Relaxed point defects in AgSiGeP3 (Cc)

Each is one defect in a periodic cell, named by the atoms that it adds and removes. Nearby atoms may have rearranged, and its site needn't be the most stable one. Unless it was free, the lattice is the bulk crystal's, which may come from another functional.

One interstitial Si atom (Ag8Ge8P24Si9, charge +3, atomic moments summing to 0.5 μB), relaxed in r2SCAN:
49
Lattice="-5.389 -5.8284 6.1494 5.389 -5.8284 -6.1494 7.8452 -5.8284 6.4156" pbc="T T T"
Ge 7.566 -8.7 -2.994
Ag 4.284 -6.774 -3.029
P 3.217 -4.736 -2.332
P 3.333 -8.844 -2.234
P 6.586 -6.709 -2.236
Si 6.573 -6.889 0.019
Si 0.112 -6.699 0.046
Ag -0.051 -10.669 0.111
Ge 3.253 -8.762 0.112
Ag 3.338 -4.805 0.112
Ag 6.616 -10.69 0.19
Ge 9.941 -8.854 0.213
P 2.197 -6.831 0.776
P 2.227 -2.759 0.776
P 2.266 -10.75 0.87
P 5.492 -8.655 0.885
P 5.75 -4.936 0.992
P 8.896 -10.801 1.068
Ge -1.123 -8.703 3.026
Si -0.943 -4.845 3.145
Si 2.32 -10.68 3.163
Ag 2.222 -6.781 3.207
Ag 5.556 -12.61 3.288
Ge 5.513 -8.69 3.265
Si 8.995 -10.674 3.357
Si 5.52 -4.881 3.383
Ge 8.962 -14.345 3.461
P 1.105 -8.849 3.758
P 4.389 -10.578 3.929
P -2.054 -6.702 3.891
P 1.116 -4.757 3.894
P 4.441 -14.644 3.985
P 7.758 -8.887 4.044
P 4.482 -6.748 4.127
P 7.829 -12.448 4.19
Ge 1.09 -8.661 6.099
Si -2.026 -6.762 6.195
Ag 4.493 -10.591 6.361
Ge 7.808 -8.776 6.416
Si 4.64 -6.814 6.392
P 3.284 -12.752 6.905
P 0.016 -6.86 6.986
P 6.772 -14.374 7.079
P 6.701 -6.898 7.105
P 3.3 -8.541 7.202
P 6.795 -10.722 7.27
Si 2.559 -10.788 7.926
Ag 3.481 -12.671 9.5
P 2.329 -10.506 10.144
